Relaxed structures: Pm-3m KMgF3(100) on I4/mcm Ba3TiS5(001)

5 cells of KMgF3(100) on 1 of Ba3TiS5(001), with [02-1] along [100]; the film is strained by −4.6% and −4.6% in the plane and +3.3% along its normal. The learned potential PET-MAD placed the film on the substrate, for up to three pairs of terminations. DFT then relaxed up to 6 Å on each side of the interface, with the rest of the substrate held and the rest of the film rigid, and the same atoms of each slab alone.

The interface (18 Ba, 75 F, 25 K, 25 Mg, 30 S and 6 Ti atoms), relaxed in r2SCAN+rVV10:
179
Lattice="8.4275 0 0 0 8.4275 0 0 0 56" pbc="T T F"
S 3.976 4.101 7.23
Ba 3.47 6.873 7.507
Ba 1.348 3.05 7.618
S 2.66 0.915 9.37
S 1.265 5.568 9.412
S 7.304 2.8 9.557
S 5.559 7.115 9.621
Ti 0.041 4.239 10.798
Ba 4.325 4.189 10.821
Ti 4.16 8.4 10.804
Ba 8.389 0.002 11.11
S 5.363 1.309 12.163
S 1.359 3.022 12.165
S 7.19 5.414 12.234
S 2.994 7.146 12.244
S 0 0 14.298
Ba 2.854 1.36 14.298
Ba 7.067 2.854 14.298
S 4.214 4.214 14.298
Ba 1.36 5.574 14.298
Ba 5.574 7.067 14.298
S 5.47 1.257 16.406
S 1.257 2.957 16.406
S 7.171 5.47 16.406
S 2.957 7.171 16.406
Ba 0 0 17.765
Ti 4.214 0 17.765
Ti 0 4.214 17.765
Ba 4.214 4.214 17.765
S 2.957 1.257 19.125
S 7.171 2.957 19.125
S 1.257 5.47 19.125
S 5.47 7.171 19.125
S 0 0 21.232
Ba 5.574 1.36 21.232
Ba 1.36 2.854 21.232
S 4.214 4.214 21.232
Ba 7.067 5.574 21.232
Ba 2.854 7.067 21.232
S 3.012 1.308 23.333
S 7.175 3.025 23.28
S 5.352 7.119 23.342
S 1.391 5.345 23.427
Ba 8.364 0.015 24.454
Ba 4.38 4.166 24.532
Ti 4.167 0 24.758
Ti 8.416 4.189 24.768
S 5.58 1.226 25.956
S 7.323 5.69 25.975
S 0.974 2.749 26.241
S 2.589 7.59 26.178
S 4.188 4.427 27.639
Ba 1.394 5.356 27.838
Ba 3.265 1.635 27.907
Mg 4.033 4.302 30.008
F 3.933 0.022 30.149
F 2.23 3.403 30.1
F 8.213 4.309 30.064
F 0.557 6.809 30.112
F 1.449 0.908 30.158
F 4.695 2.486 30.331
F 7.292 1.741 30.438
Mg 0.531 2.582 30.373
F 3.007 5.92 30.403
Mg 7.28 5.933 30.415
F 6.468 7.615 30.412
Mg 5.638 0.856 30.471
Mg 2.245 7.635 30.475
F 5.653 5.058 30.629
K 8.126 0.051 32.401
F 5.562 0.845 32.439
K 3.1 1.789 32.372
F 0.589 2.599 32.367
K 6.405 3.4 32.404
K 1.473 5.066 32.377
F 7.433 5.93 32.409
K 4.763 6.707 32.394
F 2.221 7.674 32.41
F 3.889 4.209 32.46
F 1.398 0.88 34.437
F 7.306 1.708 34.423
F 5.626 5.094 34.447
F 6.467 7.611 34.442
F 3.927 0.032 34.467
Mg 5.612 0.867 34.472
Mg 0.56 2.564 34.461
F 4.782 2.557 34.487
F 2.241 3.4 34.487
Mg 3.932 4.244 34.451
F 8.144 4.239 34.456
F 3.088 5.939 34.456
Mg 7.319 5.928 34.455
F 0.57 6.779 34.471
Mg 2.247 7.625 34.477
K 8.148 0.031 36.504
F 5.619 0.874 36.504
K 3.091 1.716 36.504
F 0.563 2.559 36.504
K 6.462 3.402 36.504
F 3.934 4.245 36.504
K 1.406 5.087 36.504
F 7.305 5.93 36.504
K 4.777 6.773 36.504
F 2.248 7.616 36.504
F 3.934 0.031 38.544
F 1.406 0.874 38.544
Mg 5.619 0.874 38.544
F 7.305 1.716 38.544
Mg 0.563 2.559 38.544
F 4.777 2.559 38.544
F 2.248 3.402 38.544
Mg 3.934 4.245 38.544
F 8.148 4.245 38.544
F 5.619 5.087 38.544
F 3.091 5.93 38.544
Mg 7.305 5.93 38.544
F 0.563 6.773 38.544
Mg 2.248 7.616 38.544
F 6.462 7.616 38.544
K 8.148 0.031 40.584
F 5.619 0.874 40.584
K 3.091 1.716 40.584
F 0.563 2.559 40.584
K 6.462 3.402 40.584
F 3.934 4.245 40.584
K 1.406 5.087 40.584
F 7.305 5.93 40.584
K 4.777 6.773 40.584
F 2.248 7.616 40.584
F 3.934 0.031 42.624
F 1.406 0.874 42.624
Mg 5.619 0.874 42.624
F 7.305 1.716 42.624
Mg 0.563 2.559 42.624
F 4.777 2.559 42.624
F 2.248 3.402 42.624
Mg 3.934 4.245 42.624
F 8.148 4.245 42.624
F 5.619 5.087 42.624
F 3.091 5.93 42.624
Mg 7.305 5.93 42.624
F 0.563 6.773 42.624
Mg 2.248 7.616 42.624
F 6.462 7.616 42.624
K 8.143 0.025 44.668
F 5.618 0.873 44.667
K 3.086 1.711 44.668
F 0.562 2.558 44.667
K 6.457 3.396 44.668
F 3.933 4.244 44.667
K 1.401 5.082 44.668
F 7.304 5.929 44.667
K 4.772 6.767 44.668
F 2.248 7.614 44.667
F 3.932 0.03 46.708
F 1.402 0.873 46.713
Mg 5.617 0.874 46.717
F 7.303 1.716 46.708
Mg 0.561 2.559 46.717
F 4.773 2.558 46.713
F 2.246 3.401 46.708
Mg 3.932 4.245 46.717
F 8.144 4.244 46.713
F 5.617 5.087 46.708
F 3.088 5.929 46.713
Mg 7.303 5.93 46.717
F 0.561 6.772 46.708
Mg 2.247 7.616 46.717
F 6.459 7.615 46.713
K 8.149 0.032 48.732
K 3.093 1.717 48.732
K 6.464 3.403 48.732
K 1.407 5.088 48.732
K 4.778 6.774 48.732
F 5.62 0.875 48.762
F 0.564 2.561 48.762
F 3.935 4.247 48.762
F 7.306 5.932 48.762
F 2.249 7.617 48.762

The strained slab of Pm-3m KMgF3(100) alone (75 F, 25 K and 25 Mg atoms), relaxed in r2SCAN+rVV10:
125
Lattice="8.4275 0 0 0 8.4275 0 0 0 32" pbc="T T F"
F 3.931 0.015 6.783
F 1.402 0.858 6.783
F 7.302 1.701 6.786
F 4.774 2.544 6.777
F 2.245 3.386 6.784
F 8.144 4.229 6.777
F 5.616 5.072 6.79
F 3.088 5.914 6.779
F 0.561 6.757 6.783
F 6.459 7.6 6.779
Mg 5.616 0.858 6.908
Mg 0.56 2.544 6.908
Mg 3.931 4.229 6.908
Mg 7.302 5.915 6.908
Mg 2.246 7.6 6.908
K 8.145 0.016 8.839
K 3.089 1.7 8.839
K 6.462 3.386 8.838
K 1.405 5.073 8.838
K 4.776 6.755 8.838
F 5.616 0.858 8.894
F 0.56 2.545 8.895
F 3.93 4.227 8.895
F 7.304 5.915 8.895
F 2.247 7.599 8.895
F 3.932 0.015 10.925
F 1.403 0.858 10.923
Mg 5.617 0.858 10.933
F 7.303 1.7 10.924
Mg 0.561 2.544 10.933
F 4.775 2.543 10.925
F 2.246 3.386 10.925
Mg 3.932 4.229 10.933
F 8.145 4.229 10.925
F 5.617 5.072 10.923
F 3.089 5.914 10.925
Mg 7.303 5.915 10.933
F 0.561 6.757 10.925
Mg 2.247 7.6 10.933
F 6.46 7.6 10.924
K 8.146 0.015 12.971
F 5.618 0.858 12.971
K 3.09 1.701 12.971
F 0.561 2.543 12.971
K 6.461 3.386 12.971
F 3.933 4.229 12.971
K 1.404 5.072 12.971
F 7.303 5.914 12.971
K 4.775 6.757 12.971
F 2.247 7.6 12.971
F 3.933 0.015 15.012
F 1.404 0.858 15.012
Mg 5.618 0.858 15.012
F 7.303 1.701 15.012
Mg 0.561 2.543 15.012
F 4.775 2.543 15.012
F 2.247 3.386 15.012
Mg 3.933 4.229 15.012
F 8.146 4.229 15.012
F 5.618 5.072 15.012
F 3.09 5.914 15.012
Mg 7.303 5.914 15.012
F 0.561 6.757 15.012
Mg 2.247 7.6 15.012
F 6.461 7.6 15.012
K 8.146 0.015 17.052
F 5.618 0.858 17.052
K 3.09 1.701 17.052
F 0.561 2.543 17.052
K 6.461 3.386 17.052
F 3.933 4.229 17.052
K 1.404 5.072 17.052
F 7.303 5.914 17.052
K 4.775 6.757 17.052
F 2.247 7.6 17.052
F 3.933 0.015 19.092
F 1.404 0.858 19.092
Mg 5.618 0.858 19.092
F 7.303 1.701 19.092
Mg 0.561 2.543 19.092
F 4.775 2.543 19.092
F 2.247 3.386 19.092
Mg 3.933 4.229 19.092
F 8.146 4.229 19.092
F 5.618 5.072 19.092
F 3.09 5.914 19.092
Mg 7.303 5.914 19.092
F 0.561 6.757 19.092
Mg 2.247 7.6 19.092
F 6.461 7.6 19.092
K 8.141 0.009 21.136
F 5.617 0.857 21.135
K 3.085 1.695 21.136
F 0.561 2.542 21.135
K 6.456 3.38 21.136
F 3.932 4.228 21.135
K 1.399 5.066 21.136
F 7.302 5.913 21.135
K 4.77 6.751 21.136
F 2.246 7.599 21.135
F 3.93 0.014 23.176
F 1.401 0.857 23.181
Mg 5.616 0.858 23.185
F 7.301 1.7 23.176
Mg 0.56 2.543 23.185
F 4.772 2.542 23.181
F 2.245 3.385 23.176
Mg 3.931 4.229 23.185
F 8.143 4.228 23.181
F 5.616 5.071 23.176
F 3.086 5.913 23.181
Mg 7.302 5.914 23.185
F 0.559 6.756 23.176
Mg 2.245 7.6 23.185
F 6.457 7.599 23.181
K 8.148 0.016 25.199
F 5.619 0.86 25.23
K 3.091 1.702 25.199
F 0.563 2.545 25.23
K 6.462 3.387 25.199
F 3.934 4.231 25.23
K 1.406 5.073 25.199
F 7.304 5.916 25.23
K 4.777 6.758 25.199
F 2.248 7.602 25.23

The interface (18 Ba, 75 F, 25 K, 25 Mg, 30 S and 6 Ti atoms), relaxed in r2SCAN+rVV10:
179
Lattice="8.4275 0 0 0 8.4275 0 0 0 56" pbc="T T F"
S 3.976 4.101 7.104
Ba 3.47 6.873 7.38
Ba 1.348 3.05 7.492
S 2.66 0.915 9.244
S 1.265 5.568 9.285
S 7.304 2.8 9.431
S 5.559 7.115 9.495
Ti 0.041 4.239 10.672
Ba 4.325 4.189 10.695
Ti 4.16 8.4 10.678
Ba 8.389 0.002 10.984
S 5.363 1.309 12.037
S 1.359 3.022 12.038
S 7.19 5.414 12.107
S 2.994 7.146 12.118
S 0 0 14.172
Ba 2.854 1.36 14.172
Ba 7.067 2.854 14.172
S 4.214 4.214 14.172
Ba 1.36 5.574 14.172
Ba 5.574 7.067 14.172
S 5.47 1.257 16.28
S 1.257 2.957 16.28
S 7.171 5.47 16.28
S 2.957 7.171 16.28
Ba 0 0 17.639
Ti 4.214 0 17.639
Ti 0 4.214 17.639
Ba 4.214 4.214 17.639
S 2.957 1.257 18.998
S 7.171 2.957 18.998
S 1.257 5.47 18.998
S 5.47 7.171 18.998
S 0 0 21.106
Ba 5.574 1.36 21.106
Ba 1.36 2.854 21.106
S 4.214 4.214 21.106
Ba 7.067 5.574 21.106
Ba 2.854 7.067 21.106
S 7.183 3.023 23.147
S 3.017 1.344 23.208
S 5.355 7.142 23.189
S 1.4 5.338 23.325
Ba 8.363 0.03 24.31
Ba 4.399 4.207 24.45
Ti 4.183 0.027 24.604
Ti 8.407 4.181 24.648
S 5.605 1.238 25.814
S 7.276 5.691 25.817
S 2.597 7.616 26.004
S 0.927 2.759 26.164
S 4.057 4.413 27.571
Ba 3.297 1.656 27.731
Ba 1.378 5.447 27.658
F 3.121 1.729 30.401
F 1.317 5.219 30.36
K 7.123 6.015 30.355
F 8.199 0.074 30.484
K 5.741 0.974 30.479
K 0.508 2.619 30.462
F 6.519 3.475 30.548
K 4.044 4.392 30.533
F 4.753 6.974 30.555
K 2.274 7.677 30.602
F 2.253 3.492 32.399
Mg 8.167 0.107 32.507
F 1.42 0.974 32.499
Mg 3.105 1.816 32.503
F 7.325 1.796 32.539
F 4.789 2.646 32.517
Mg 6.48 3.493 32.524
F 8.167 4.327 32.534
Mg 1.404 5.17 32.489
F 5.639 5.191 32.548
F 3.093 6.013 32.514
F 0.586 6.856 32.529
Mg 4.785 6.88 32.536
F 6.477 7.712 32.542
F 3.929 0.133 32.58
F 1.43 5.16 34.55
F 8.172 0.119 34.562
K 5.633 0.966 34.566
F 3.087 1.835 34.553
K 0.57 2.648 34.561
F 6.472 3.49 34.566
K 3.947 4.338 34.562
K 7.322 6.02 34.56
F 4.782 6.862 34.571
K 2.257 7.706 34.573
F 3.946 0.122 36.604
Mg 8.16 0.122 36.604
F 1.418 0.965 36.604
Mg 3.103 1.808 36.604
F 7.317 1.808 36.604
F 4.789 2.65 36.604
F 2.26 3.493 36.604
Mg 6.474 3.493 36.604
F 8.16 4.336 36.604
Mg 1.418 5.178 36.604
F 5.631 5.178 36.604
F 3.103 6.021 36.604
F 0.575 6.864 36.604
Mg 4.789 6.864 36.604
F 6.474 7.707 36.604
F 8.16 0.122 38.645
K 5.631 0.965 38.645
F 3.103 1.808 38.645
K 0.575 2.65 38.645
F 6.474 3.493 38.645
K 3.946 4.336 38.645
F 1.418 5.178 38.645
K 7.317 6.021 38.645
F 4.789 6.864 38.645
K 2.26 7.707 38.645
F 3.946 0.122 40.685
Mg 8.16 0.122 40.685
F 1.418 0.965 40.685
Mg 3.103 1.808 40.685
F 7.317 1.808 40.685
F 4.789 2.65 40.685
F 2.26 3.493 40.685
Mg 6.474 3.493 40.685
F 8.16 4.336 40.685
Mg 1.418 5.178 40.685
F 5.631 5.178 40.685
F 3.103 6.021 40.685
F 0.575 6.864 40.685
Mg 4.789 6.864 40.685
F 6.474 7.707 40.685
F 8.16 0.122 42.725
K 5.631 0.965 42.725
F 3.103 1.808 42.725
K 0.575 2.65 42.725
F 6.474 3.493 42.725
K 3.946 4.336 42.725
F 1.418 5.178 42.725
K 7.317 6.021 42.725
F 4.789 6.864 42.725
K 2.26 7.707 42.725
F 3.943 0.12 44.773
Mg 8.161 0.123 44.762
F 1.417 0.966 44.773
Mg 3.104 1.808 44.762
F 7.314 1.806 44.773
F 4.788 2.651 44.773
F 2.257 3.491 44.773
Mg 6.475 3.494 44.762
F 8.159 4.337 44.773
Mg 1.419 5.179 44.762
F 5.628 5.177 44.773
F 3.103 6.022 44.773
F 0.572 6.862 44.773
Mg 4.79 6.865 44.762
F 6.474 7.708 44.773
F 8.159 0.122 46.797
K 5.631 0.964 46.847
F 3.103 1.808 46.797
K 0.575 2.65 46.847
F 6.473 3.493 46.797
K 3.946 4.335 46.847
F 1.417 5.179 46.797
K 7.317 6.021 46.847
F 4.788 6.864 46.797
K 2.26 7.706 46.847
Mg 8.157 0.122 48.78
Mg 3.1 1.808 48.78
Mg 6.471 3.493 48.78
Mg 1.415 5.179 48.78
Mg 4.786 6.864 48.78
F 3.94 0.121 48.916
F 1.415 0.965 48.908
F 7.311 1.806 48.916
F 4.785 2.65 48.908
F 2.254 3.492 48.916
F 8.156 4.336 48.908
F 5.625 5.177 48.916
F 3.1 6.021 48.908
F 0.569 6.863 48.916
F 6.471 7.707 48.908

The strained slab of Pm-3m KMgF3(100) alone (75 F, 25 K and 25 Mg atoms), relaxed in r2SCAN+rVV10:
125
Lattice="8.4275 0 0 0 8.4275 0 0 0 32" pbc="T T F"
F 8.161 0.122 6.784
K 5.634 0.965 6.812
F 3.104 1.808 6.784
K 0.577 2.651 6.812
F 6.476 3.493 6.784
K 3.948 4.336 6.812
F 1.419 5.179 6.784
K 7.319 6.022 6.812
F 4.79 6.864 6.784
K 2.263 7.707 6.812
F 3.947 0.122 8.828
Mg 8.161 0.122 8.813
F 1.419 0.965 8.828
Mg 3.105 1.808 8.813
F 7.318 1.808 8.828
F 4.79 2.65 8.828
F 2.262 3.493 8.828
Mg 6.476 3.493 8.813
F 8.161 4.336 8.828
Mg 1.419 5.179 8.813
F 5.633 5.178 8.828
F 3.105 6.021 8.828
F 0.576 6.864 8.828
Mg 4.79 6.864 8.813
F 6.476 7.707 8.828
F 8.162 0.122 10.866
K 5.634 0.965 10.87
F 3.105 1.808 10.866
K 0.578 2.65 10.87
F 6.476 3.493 10.866
K 3.949 4.336 10.87
F 1.42 5.179 10.866
K 7.32 6.021 10.87
F 4.791 6.864 10.866
K 2.263 7.707 10.87
F 3.948 0.122 12.912
Mg 8.162 0.122 12.912
F 1.42 0.965 12.912
Mg 3.105 1.808 12.912
F 7.319 1.808 12.912
F 4.791 2.651 12.912
F 2.263 3.493 12.912
Mg 6.476 3.493 12.912
F 8.162 4.336 12.912
Mg 1.42 5.179 12.912
F 5.634 5.179 12.912
F 3.105 6.022 12.912
F 0.577 6.864 12.912
Mg 4.791 6.864 12.912
F 6.476 7.707 12.912
F 8.162 0.122 14.952
K 5.634 0.965 14.952
F 3.105 1.808 14.952
K 0.577 2.651 14.952
F 6.476 3.493 14.952
K 3.948 4.336 14.952
F 1.42 5.179 14.952
K 7.319 6.022 14.952
F 4.791 6.864 14.952
K 2.263 7.707 14.952
F 3.948 0.122 16.992
Mg 8.162 0.122 16.992
F 1.42 0.965 16.992
Mg 3.105 1.808 16.992
F 7.319 1.808 16.992
F 4.791 2.651 16.992
F 2.263 3.493 16.992
Mg 6.476 3.493 16.992
F 8.162 4.336 16.992
Mg 1.42 5.179 16.992
F 5.634 5.179 16.992
F 3.105 6.022 16.992
F 0.577 6.864 16.992
Mg 4.791 6.864 16.992
F 6.476 7.707 16.992
F 8.162 0.122 19.033
K 5.634 0.965 19.033
F 3.105 1.808 19.033
K 0.577 2.651 19.033
F 6.476 3.493 19.033
K 3.948 4.336 19.033
F 1.42 5.179 19.033
K 7.319 6.022 19.033
F 4.791 6.864 19.033
K 2.263 7.707 19.033
F 3.945 0.121 21.081
Mg 8.163 0.123 21.069
F 1.42 0.966 21.08
Mg 3.107 1.809 21.069
F 7.316 1.806 21.081
F 4.791 2.651 21.08
F 2.26 3.492 21.081
Mg 6.478 3.494 21.069
F 8.162 4.337 21.08
Mg 1.421 5.18 21.069
F 5.631 5.177 21.081
F 3.105 6.022 21.08
F 0.574 6.863 21.081
Mg 4.792 6.865 21.069
F 6.476 7.708 21.08
F 8.161 0.123 23.105
F 3.105 1.808 23.105
F 6.476 3.494 23.105
F 1.419 5.179 23.105
F 4.79 6.865 23.105
K 5.633 0.965 23.155
K 0.577 2.65 23.155
K 3.948 4.336 23.155
K 7.319 6.021 23.155
K 2.262 7.707 23.155
Mg 8.159 0.123 25.088
Mg 3.103 1.808 25.088
Mg 6.474 3.494 25.088
Mg 1.417 5.179 25.088
Mg 4.788 6.865 25.088
F 3.942 0.121 25.224
F 1.417 0.965 25.216
F 7.313 1.807 25.224
F 4.788 2.651 25.216
F 2.256 3.492 25.224
F 8.159 4.336 25.216
F 5.627 5.178 25.224
F 3.102 6.022 25.216
F 0.571 6.863 25.224
F 6.473 7.707 25.216
